Relaxed structures from a DFT study of these cases:
- MoO2Cl2 adsorbed on a full inhibitor layer of hexanethiol (bound by HexSH → C6H13S* + ½ H2; 5.6 per nm²) on bare TiN(100)
- the reaction [C6H13S]* + MoO2Cl2 → Cl* + [C6H13S]MoO2Cl at a full inhibitor layer of hexanethiol (bound by HexSH → C6H13S* + ½ H2; 5.6 per nm²) on bare TiN(100)
- the reaction MoO2Cl2 → MoO2Cl* + Cl* at a full inhibitor layer of hexanethiol (bound by HexSH → C6H13S* + ½ H2; 5.6 per nm²) on bare TiN(100)
- MoO2Cl2 adsorbed on a full inhibitor layer of hexanethiol (bound by HexSH → C6H13S* + ½ H2; 5.6 per nm²), less one molecule per cell, on bare TiN(100)
- the reaction [C6H13S]* + MoO2Cl2 → Cl* + [C6H13S]MoO2Cl at a full inhibitor layer of hexanethiol (bound by HexSH → C6H13S* + ½ H2; 5.6 per nm²), less one molecule per cell, on bare TiN(100)

They can include metastable forms and reference structures, such as a clean host or a free molecule. Learned potentials proposed many of the starting structures, and made any amorphous part.

A slab (C54Cl2H117MoN80O2S9Ti80, net moment 1 μB), relaxed in r2SCAN+rVV10 with the first 80 atoms held:
345
Lattice="13.3585 0 0 0 13.3585 0 0 0 30" pbc="T T F"
N 0 0 6
N 6.679 0 6
Ti 4.676 0.668 6
Ti 11.355 0.668 6
N 2.672 1.336 6
N 9.351 1.336 6
Ti 0.668 2.004 6
Ti 7.347 2.004 6
N 5.343 2.672 6
N 12.023 2.672 6
Ti 3.34 3.34 6
Ti 10.019 3.34 6
N 1.336 4.008 6
N 8.015 4.008 6
Ti 6.011 4.676 6
Ti 12.691 4.676 6
N 4.008 5.343 6
N 10.687 5.343 6
Ti 2.004 6.011 6
Ti 8.683 6.011 6
N 0 6.679 6
N 6.679 6.679 6
Ti 4.676 7.347 6
Ti 11.355 7.347 6
N 2.672 8.015 6
N 9.351 8.015 6
Ti 0.668 8.683 6
Ti 7.347 8.683 6
N 5.343 9.351 6
N 12.023 9.351 6
Ti 3.34 10.019 6
Ti 10.019 10.019 6
N 1.336 10.687 6
N 8.015 10.687 6
Ti 6.011 11.355 6
Ti 12.691 11.355 6
N 4.008 12.023 6
N 10.687 12.023 6
Ti 2.004 12.691 6
Ti 8.683 12.691 6
Ti 0 0 8.112
Ti 6.679 0 8.112
N 4.676 0.668 8.112
N 11.355 0.668 8.112
Ti 2.672 1.336 8.112
Ti 9.351 1.336 8.112
N 0.668 2.004 8.112
N 7.347 2.004 8.112
Ti 5.343 2.672 8.112
Ti 12.023 2.672 8.112
N 3.34 3.34 8.112
N 10.019 3.34 8.112
Ti 1.336 4.008 8.112
Ti 8.015 4.008 8.112
N 6.011 4.676 8.112
N 12.691 4.676 8.112
Ti 4.008 5.343 8.112
Ti 10.687 5.343 8.112
N 2.004 6.011 8.112
N 8.683 6.011 8.112
Ti 0 6.679 8.112
Ti 6.679 6.679 8.112
N 4.676 7.347 8.112
N 11.355 7.347 8.112
Ti 2.672 8.015 8.112
Ti 9.351 8.015 8.112
N 0.668 8.683 8.112
N 7.347 8.683 8.112
Ti 5.343 9.351 8.112
Ti 12.023 9.351 8.112
N 3.34 10.019 8.112
N 10.019 10.019 8.112
Ti 1.336 10.687 8.112
Ti 8.015 10.687 8.112
N 6.011 11.355 8.112
N 12.691 11.355 8.112
Ti 4.008 12.023 8.112
Ti 10.687 12.023 8.112
N 2.004 12.691 8.112
N 8.683 12.691 8.112
Ti 4.664 0.686 10.226
Ti 11.337 0.655 10.238
Ti 0.685 2.012 10.227
Ti 7.334 2.007 10.229
Ti 10.029 3.339 10.219
Ti 3.333 3.357 10.242
Ti 5.989 4.667 10.214
Ti 12.675 4.675 10.238
Ti 2.031 5.997 10.222
Ti 8.696 5.991 10.212
N 6.687 6.685 10.23
Ti 4.667 7.348 10.21
Ti 11.369 7.359 10.232
Ti 0.672 8.671 10.25
Ti 7.352 8.719 10.233
Ti 3.36 10.025 10.232
Ti 10.012 10.008 10.237
Ti 5.994 11.345 10.226
Ti 12.692 11.359 10.224
Ti 1.987 12.688 10.241
Ti 8.692 12.674 10.222
N 13.35 0.01 10.269
N 2.671 1.337 10.272
N 9.34 1.338 10.263
N 5.331 2.678 10.259
N 12.025 2.659 10.266
N 1.327 4.013 10.264
N 8.014 3.996 10.261
N 4.015 5.341 10.27
N 10.687 5.352 10.26
N 0.01 6.671 10.276
N 2.673 8.016 10.265
N 9.35 8.007 10.27
N 5.347 9.352 10.258
N 12.026 9.355 10.272
N 1.341 10.678 10.267
N 8.011 10.691 10.27
N 3.997 12.036 10.274
N 10.686 12.01 10.28
N 6.677 13.353 10.266
N 2.049 6.001 12.216
N 8.619 5.964 12.249
Ti 6.694 6.688 12.203
N 4.742 7.347 12.219
N 12.738 11.392 12.236
N 11.272 0.627 12.29
N 4.723 0.699 12.261
N 0.725 2.037 12.258
N 7.273 1.976 12.277
N 3.282 3.349 12.321
N 10.066 3.367 12.259
N 12.602 4.636 12.269
N 6.049 4.713 12.253
N 11.426 7.376 12.276
Ti 2.699 7.981 12.343
N 3.341 10.034 12.305
N 9.962 9.979 12.295
Ti 1.36 10.654 12.329
N 5.966 11.362 12.282
N 1.935 12.676 12.301
N 8.708 12.722 12.257
Ti 6.686 13.344 12.299
Ti 13.342 0.028 12.376
Ti 2.684 1.311 12.403
Ti 9.336 1.347 12.375
Ti 5.319 2.712 12.367
Ti 12.019 2.655 12.365
Ti 1.334 4.034 12.384
Ti 8.035 3.96 12.361
Ti 10.666 5.372 12.364
Ti 0.017 6.657 12.385
Ti 9.359 8 12.371
N 0.668 8.652 12.381
N 7.363 8.681 12.405
Ti 12.036 9.365 12.381
Ti 8.018 10.687 12.425
Ti 10.687 11.989 12.4
Ti 3.977 12.075 12.372
Ti 5.348 9.38 12.456
Ti 4.043 5.362 12.656
O 5.147 9.4 14.352
S 12.889 1.455 14.495
S 8.912 2.711 14.509
S 0.768 5.343 14.524
S 10.146 6.775 14.486
S 11.749 10.732 14.51
S 3.548 0.2 14.555
S 5.04 4.028 14.553
Cl 3.413 6.938 14.576
S 8.019 11.848 14.627
H 7.905 5.957 14.94
H 6.748 1.81 15.121
H 11.893 4.549 15.087
S 1.897 9.834 15.062
H 10.727 0.575 15.15
H 13.352 8.459 15.212
H 1.291 13.001 15.211
H 2.837 3.335 15.251
H 9.736 9.747 15.374
C 8.808 6.138 15.539
C 7.695 1.975 15.648
C 12.832 4.715 15.629
C 11.676 0.762 15.664
C 2.249 13.062 15.733
C 3.791 3.49 15.766
Mo 4.086 9.549 15.827
C 10.711 9.984 15.802
H 6.535 10.374 15.8
H 8.084 0.993 15.924
H 9.135 5.161 15.903
C 0.799 8.653 15.926
H 13.179 3.744 15.986
H 12.074 13.152 15.973
H 4.125 2.516 16.128
H 1.356 7.724 16.053
H 11.178 9.031 16.062
C 7.385 10.982 16.101
H 2.51 12.067 16.078
H 8.033 7.986 16.334
H 12.229 6.623 16.401
H 8.162 10.295 16.438
H 11.025 2.616 16.529
H 3.258 5.433 16.503
H 1.747 1.594 16.644
H 7.019 3.795 16.564
O 4.249 11.022 16.63
C 8.529 7.079 16.701
C 12.64 5.686 16.787
H 9.913 11.71 16.806
C 2.154 0.622 16.939
C 11.482 1.68 16.863
C 7.494 2.858 16.87
C 3.649 4.496 16.899
H 6.199 12.593 16.854
C 10.603 10.889 17.024
H 9.485 7.401 17.129
H 13.168 10.176 17.052
H 0.262 5.919 17.22
C 0.245 9.191 17.232
H 11.573 11.36 17.213
C 7.003 11.943 17.213
H 3.159 0.799 17.34
H 12.465 1.936 17.278
H 8.475 3.124 17.283
H 4.639 4.727 17.307
H 6.703 6.163 17.395
H 7.856 12.592 17.442
H 10.748 4.902 17.477
Cl 4.343 8.018 17.548
H 12.777 8.529 17.518
H 9.642 0.797 17.567
H 5.696 1.87 17.557
H 1.754 3.751 17.6
H 0.294 13.128 17.637
C 7.691 6.428 17.792
C 11.739 5.141 17.886
C 1.292 0 18.035
C 10.635 1.051 17.962
C 6.667 2.185 17.961
C 2.734 4.018 18.018
H 8.167 5.486 18.093
H 9.217 9.647 18.134
H 2.004 9.997 18.199
H 5.922 10.366 18.216
H 11.088 0.102 18.268
H 7.168 1.265 18.279
H 12.15 4.193 18.252
C 10.181 10.145 18.287
H 1.731 12.395 18.329
C 1.207 9.27 18.404
H 3.133 3.102 18.47
H 1.707 8.306 18.547
H 10.904 9.345 18.49
C 6.551 11.22 18.482
H 2.139 5.991 18.632
H 11.091 7.022 18.723
H 7.049 8.26 18.72
H 4.956 12.602 18.849
H 9.989 2.884 18.897
H 5.898 3.984 18.861
H 0.714 1.852 18.978
C 7.53 7.319 19.015
H 7.417 10.806 19.009
C 2.546 5.081 19.092
C 11.59 6.103 19.058
C 10.483 1.948 19.184
C 6.45 3.089 19.169
C 1.156 0.888 19.264
H 9.356 11.846 19.314
H 12.588 6.409 19.4
H 8.523 7.586 19.399
C 5.764 12.125 19.419
H 11.479 2.236 19.545
H 7.424 3.449 19.527
H 3.526 5.371 19.493
H 13.272 10.587 19.517
C 10.089 11.054 19.504
H 2.156 1.125 19.652
H 5.753 6.347 19.718
C 0.476 9.658 19.683
H 11.051 11.563 19.652
H 0.659 4.363 19.828
H 6.409 12.937 19.776
H 4.795 1.949 19.937
H 9.829 5.186 19.881
H 13.083 8.89 19.913
H 12.684 0.024 19.984
H 8.733 0.963 19.953
C 6.719 6.667 20.126
C 1.64 4.641 20.234
C 10.821 5.504 20.227
H 4.554 10.559 20.242
C 9.711 1.295 20.323
C 5.714 2.411 20.318
C 0.324 0.261 20.373
H 7.228 5.753 20.454
H 10.238 0.387 20.634
H 11.331 4.591 20.555
H 8.805 9.73 20.607
C 5.166 11.39 20.611
H 6.327 1.588 20.7
H 2.046 3.731 20.69
H 2.078 10.671 20.69
H 0.774 12.662 20.658
C 9.719 10.31 20.78
H 1.054 6.633 20.864
C 1.395 9.837 20.884
H 3.507 12.75 20.923
H 5.947 8.485 21.006
H 2.028 8.949 20.993
H 10.507 9.583 21.007
H 4.748 4.187 21.106
H 10.105 7.347 21.113
H 5.971 10.938 21.204
H 13.114 2.118 21.341
H 8.975 3.115 21.254
C 1.471 5.719 21.297
C 6.49 7.589 21.314
C 10.671 6.459 21.401
C 9.521 2.208 21.527
C 5.379 3.365 21.456
C 4.323 12.299 21.496
C 0.199 1.153 21.601
H 2.434 5.98 21.744
H 11.649 6.793 21.761
H 7.439 7.909 21.753
H 8.713 11.952 21.776
H 10.485 2.517 21.939
H 6.286 3.805 21.879
H 4.923 13.116 21.906
H 1.181 1.352 22.039
C 9.515 11.235 21.972
H 0.805 5.396 22.1
H 5.91 7.097 22.098
H 13.328 10.955 22.079
H 10.149 5.989 22.238
C 0.621 10.082 22.172
H 10.422 11.806 22.187
H 8.964 1.709 22.323
H 4.848 2.856 22.263
H 3.881 11.756 22.333
H 12.935 0.695 22.372
H 13.344 9.225 22.411
H 9.252 10.677 22.873
H 1.287 10.251 23.021

A slab (C48ClH104N80S8Ti80), relaxed in r2SCAN+rVV10 with the first 80 atoms held:
321
Lattice="13.3585 0 0 0 13.3585 0 0 0 30" pbc="T T F"
N 0 0 6
N 6.679 0 6
Ti 4.676 0.668 6
Ti 11.355 0.668 6
N 2.672 1.336 6
N 9.351 1.336 6
Ti 0.668 2.004 6
Ti 7.347 2.004 6
N 5.343 2.672 6
N 12.023 2.672 6
Ti 3.34 3.34 6
Ti 10.019 3.34 6
N 1.336 4.008 6
N 8.015 4.008 6
Ti 6.011 4.676 6
Ti 12.691 4.676 6
N 4.008 5.343 6
N 10.687 5.343 6
Ti 2.004 6.011 6
Ti 8.683 6.011 6
N 0 6.679 6
N 6.679 6.679 6
Ti 4.676 7.347 6
Ti 11.355 7.347 6
N 2.672 8.015 6
N 9.351 8.015 6
Ti 0.668 8.683 6
Ti 7.347 8.683 6
N 5.343 9.351 6
N 12.023 9.351 6
Ti 3.34 10.019 6
Ti 10.019 10.019 6
N 1.336 10.687 6
N 8.015 10.687 6
Ti 6.011 11.355 6
Ti 12.691 11.355 6
N 4.008 12.023 6
N 10.687 12.023 6
Ti 2.004 12.691 6
Ti 8.683 12.691 6
Ti 0 0 8.112
Ti 6.679 0 8.112
N 4.676 0.668 8.112
N 11.355 0.668 8.112
Ti 2.672 1.336 8.112
Ti 9.351 1.336 8.112
N 0.668 2.004 8.112
N 7.347 2.004 8.112
Ti 5.343 2.672 8.112
Ti 12.023 2.672 8.112
N 3.34 3.34 8.112
N 10.019 3.34 8.112
Ti 1.336 4.008 8.112
Ti 8.015 4.008 8.112
N 6.011 4.676 8.112
N 12.691 4.676 8.112
Ti 4.008 5.343 8.112
Ti 10.687 5.343 8.112
N 2.004 6.011 8.112
N 8.683 6.011 8.112
Ti 0 6.679 8.112
Ti 6.679 6.679 8.112
N 4.676 7.347 8.112
N 11.355 7.347 8.112
Ti 2.672 8.015 8.112
Ti 9.351 8.015 8.112
N 0.668 8.683 8.112
N 7.347 8.683 8.112
Ti 5.343 9.351 8.112
Ti 12.023 9.351 8.112
N 3.34 10.019 8.112
N 10.019 10.019 8.112
Ti 1.336 10.687 8.112
Ti 8.015 10.687 8.112
N 6.011 11.355 8.112
N 12.691 11.355 8.112
Ti 4.008 12.023 8.112
Ti 10.687 12.023 8.112
N 2.004 12.691 8.112
N 8.683 12.691 8.112
Ti 4.686 0.676 10.226
Ti 11.337 0.663 10.231
Ti 0.672 2.014 10.219
Ti 7.338 1.986 10.23
Ti 3.326 3.338 10.237
Ti 10.034 3.343 10.224
Ti 6.023 4.654 10.212
Ti 12.683 4.682 10.246
Ti 2.025 6.027 10.232
Ti 8.697 5.997 10.214
N 6.678 6.68 10.239
Ti 4.646 7.337 10.218
Ti 11.367 7.367 10.245
Ti 0.678 8.659 10.242
Ti 7.367 8.695 10.243
N 5.346 9.345 10.242
Ti 3.337 10.016 10.218
Ti 10.007 10.007 10.236
N 1.329 10.685 10.239
Ti 5.999 11.364 10.215
Ti 12.677 11.363 10.216
Ti 1.991 12.706 10.214
Ti 8.695 12.681 10.236
N 13.345 0.013 10.259
N 2.675 1.333 10.267
N 9.344 1.339 10.267
N 5.337 2.672 10.263
N 12.026 2.668 10.269
N 1.332 4.021 10.271
N 8.023 3.99 10.26
N 4.018 5.33 10.271
N 10.692 5.355 10.27
N 0.008 6.673 10.282
N 2.673 8.022 10.27
N 9.354 8.007 10.271
N 12.026 9.357 10.28
N 8.007 10.69 10.27
N 3.996 12.029 10.252
N 10.684 12.011 10.272
N 6.683 13.348 10.27
N 6.077 4.692 12.248
N 8.625 5.963 12.244
Ti 6.688 6.679 12.219
Ti 5.331 9.347 12.237
Ti 1.333 10.689 12.226
N 12.737 11.395 12.25
N 1.924 12.675 12.244
N 11.287 0.636 12.294
N 4.725 0.695 12.282
N 0.723 2.037 12.255
N 7.279 1.966 12.285
N 3.272 3.307 12.284
N 10.077 3.369 12.257
N 12.619 4.647 12.293
N 2.09 6.043 12.25
N 4.703 7.331 12.338
N 11.426 7.38 12.305
N 9.95 9.983 12.299
N 3.34 10.051 12.318
N 5.929 11.328 12.264
N 8.738 12.717 12.273
Ti 13.333 0.041 12.368
Ti 2.683 1.297 12.354
Ti 9.345 1.349 12.377
Ti 5.338 2.694 12.378
Ti 12.032 2.66 12.376
Ti 1.327 4.021 12.383
Ti 8.038 3.965 12.358
Ti 4.035 5.316 12.372
Ti 10.674 5.381 12.371
Ti 0.037 6.673 12.392
Ti 9.35 8.006 12.386
N 0.67 8.689 12.381
N 7.339 8.677 12.427
Ti 12.026 9.371 12.398
Ti 7.998 10.687 12.383
Ti 3.996 12.037 12.358
Ti 10.706 11.991 12.382
Ti 6.687 13.325 12.367
Ti 2.709 8.034 12.487
S 12.952 1.452 14.524
S 8.932 2.74 14.51
S 4.9 4.029 14.515
S 0.926 5.42 14.478
S 10.038 6.805 14.532
S 11.64 10.757 14.546
S 7.582 12.011 14.512
S 3.518 13.199 14.513
H 7.926 5.662 14.716
Cl 2.937 8.267 14.803
H 1.358 12.147 14.776
H 2.738 3.062 14.971
H 6.752 1.898 15.119
H 12.082 4.639 15.098
H 5.4 11.12 15.056
H 10.793 0.611 15.213
H 9.484 9.902 15.201
H 7.421 8.058 15.279
C 8.556 6.233 15.413
C 2.25 12.25 15.41
C 3.649 3.224 15.56
C 13.009 4.869 15.637
H 2.648 11.245 15.584
C 6.331 11.278 15.613
C 11.741 0.809 15.725
C 7.693 2.061 15.656
C 10.425 10.083 15.729
H 4.041 2.236 15.813
H 6.704 10.301 15.932
H 8.055 1.082 15.979
H 0 3.939 16.089
H 5.931 6.208 16.124
C 7.753 7.354 16.056
H 10.806 9.113 16.059
H 12.126 13.208 16.078
H 8.889 5.515 16.167
H 12.411 6.852 16.198
H 1.343 0.501 16.49
H 11.121 2.714 16.507
H 7.063 3.936 16.481
H 2.833 4.95 16.533
H 5.715 13.149 16.453
H 9.822 11.974 16.552
C 12.772 5.942 16.689
H 8.396 7.924 16.735
H 5.348 8.587 16.688
C 1.878 12.931 16.717
C 7.489 2.994 16.839
C 3.33 4.016 16.815
C 6.545 6.804 16.81
C 6.096 12.187 16.81
C 11.541 1.776 16.885
C 10.21 11.015 16.912
H 0.152 11.69 17.094
H 1.562 2.854 17.219
H 10.841 5.177 17.237
H 0.366 6.203 17.165
H 2.793 13.224 17.243
H 12.518 2.022 17.319
H 8.465 3.233 17.28
H 4.259 4.292 17.324
H 7.059 12.39 17.294
H 3.865 6.742 17.361
H 11.176 11.222 17.388
H 4.17 11.386 17.361
H 5.598 2.185 17.489
C 5.674 7.872 17.454
H 8.273 10.258 17.478
H 9.645 0.997 17.55
H 6.898 6.11 17.584
C 1.039 12.048 17.631
C 11.768 5.488 17.737
C 2.446 3.214 17.762
C 5.136 11.6 17.835
C 6.586 2.404 17.913
C 9.25 10.432 17.946
H 1.611 11.15 17.897
C 10.636 1.208 17.973
H 3.2 9.054 18.022
H 2.981 2.31 18.084
C 4.436 7.284 18.12
H 6.99 1.438 18.243
H 12.149 4.595 18.249
H 11.103 7.468 18.247
H 6.265 8.439 18.187
H 5.516 10.633 18.181
H 11.028 0.241 18.312
H 9.611 9.447 18.268
H -0.001 0.29 18.617
H 4.461 0.099 18.695
H 1.433 4.885 18.655
H 10.118 3.114 18.841
H 5.984 4.276 18.786
C 11.452 6.564 18.764
C 3.541 8.33 18.766
H 8.759 12.328 18.842
H 4.744 6.542 18.869
C 0.628 12.793 18.893
C 2.001 4.006 18.983
C 4.933 12.524 19.029
C 6.432 3.329 19.113
C 10.488 2.136 19.173
H 2.656 7.875 19.218
C 9.069 11.326 19.167
H 9.47 5.902 19.262
H 12.375 6.853 19.285
H 0.335 2.714 19.375
H 12.367 11.492 19.436
H 5.912 12.817 19.428
H 1.521 13.224 19.364
H 7.426 3.586 19.501
H 2.881 4.395 19.512
H 4.071 8.879 19.549
H 11.478 2.327 19.609
H 7.087 10.673 19.669
H 3.154 11.544 19.737
H 10.037 11.463 19.667
H 8.567 1.429 19.823
H 4.609 2.452 19.833
C 10.409 6.129 19.785
C 1.149 3.183 19.941
C 13.249 11.936 19.911
C 4.105 11.904 20.146
C 5.59 2.736 20.233
H 10.731 5.19 20.25
C 8.055 10.789 20.169
H 0.529 11.096 20.208
C 9.564 1.585 20.251
H 1.748 2.356 20.341
H 9.873 8.131 20.413
H 8.352 9.784 20.487
H 4.624 11.015 20.523
H 9.915 0.593 20.556
H 6.054 1.804 20.577
H 13.289 4.806 20.7
H 12.196 0.218 20.857
H 3.316 0.401 20.947
C 10.164 7.177 20.86
C 0.57 4.005 21.083
H 4.925 4.615 21.087
H 7.582 12.692 21.1
C 12.833 12.733 21.14
H 9.096 3.481 21.196
C 3.844 12.868 21.295
C 5.41 3.688 21.407
H 11.071 7.353 21.444
C 7.896 11.686 21.39
C 9.465 2.49 21.47
H 9.374 6.877 21.551
H 1.363 4.471 21.673
H 0.349 13.143 21.651
H 4.783 13.202 21.746
H 13.326 3.392 21.757
H 6.375 3.955 21.844
H 10.444 2.624 21.938
H 8.841 11.783 21.93
H 12.281 12.122 21.856
H 7.152 11.291 22.085
H 3.241 12.407 22.08
H 8.789 2.079 22.223
H 4.796 3.245 22.194

A molecule (C6ClH13MoO2S), relaxed in r2SCAN+rVV10:
24
C6ClH13MoO2S
C 1.555 2.167 1.867
C 1.732 1.095 0.801
C 0.559 1.036 -0.169
C 0.729 -0.042 -1.233
C -0.482 -0.207 -2.146
C -1.701 -0.819 -1.47
S -1.441 -2.605 -1.086
H 0.655 1.981 2.457
H 1.457 3.158 1.416
H 2.403 2.196 2.553
H 1.84 0.117 1.28
H 2.657 1.272 0.242
H -0.353 0.858 0.41
H 0.435 2.011 -0.656
H 0.953 -1.001 -0.752
H 1.601 0.198 -1.849
H -0.222 -0.818 -3.015
H -0.788 0.773 -2.532
H -1.97 -0.283 -0.557
H -2.573 -0.807 -2.125
Mo -1.611 -2.586 1.198
O -0.693 -1.301 1.801
O -0.972 -4.049 1.727
Cl -3.773 -2.344 1.839
